Relaxed structures: V2Co

In V2Co, a fraction x of the V atoms was replaced by Zr. Every composition used one cell of 6 atoms with 4 of these sites, and the atoms and the lattice relaxed.

ZrV3Co2 (Fmm2), unstable to distortion according to a learned potential, relaxed in PBEsol (VASP):
{"group": "Fmm2", "cell": {"a": 4.876, "b": 8.387, "c": 7.913}, "sites": [["Co", "8b", 0.25, 0.25, 0.2639], ["V", "4a", 0, 0, 0.3163], ["V", "8c", 0, 0.155, 0.0049], ["Zr", "4a", 0, 0, 0.646]]}

ZrVCo (Imma), relaxed in PBEsol (VASP):
{"group": "Imma", "cell": {"a": 4.822, "b": 5.138, "c": 7.043}, "sites": [["Co", "4b", 0, 0, 0.5], ["V", "4c", 0.25, 0.25, 0.25], ["Zr", "4e", 0, 0.25, 0.8753]]}

Zr3VCo2 (Fmm2), unstable to distortion according to a learned potential, relaxed in PBEsol (VASP):
{"group": "Fmm2", "cell": {"a": 5.183, "b": 8.634, "c": 8.675}, "sites": [["Co", "8b", 0.25, 0.25, 0.254], ["V", "4a", 0, 0, 0.3304], ["Zr", "4a", 0, 0, 0.6608], ["Zr", "8c", 0, 0.1665, 0.0004]]}

Zr2Co (I4/mcm), relaxed in r2SCAN (VASP):
{"group": "I4/mcm", "cell": {"a": 6.295, "c": 5.563}, "sites": [["Co", "4a", 0, 0, 0.25], ["Zr", "8h", 0.1751, 0.3249, 0]]}

Zr2Co (I4/mcm), relaxed in PBEsol (VASP):
{"group": "I4/mcm", "cell": {"a": 6.262, "c": 5.396}, "sites": [["Co", "4a", 0, 0, 0.25], ["Zr", "8h", 0.1703, 0.3297, 0]]}
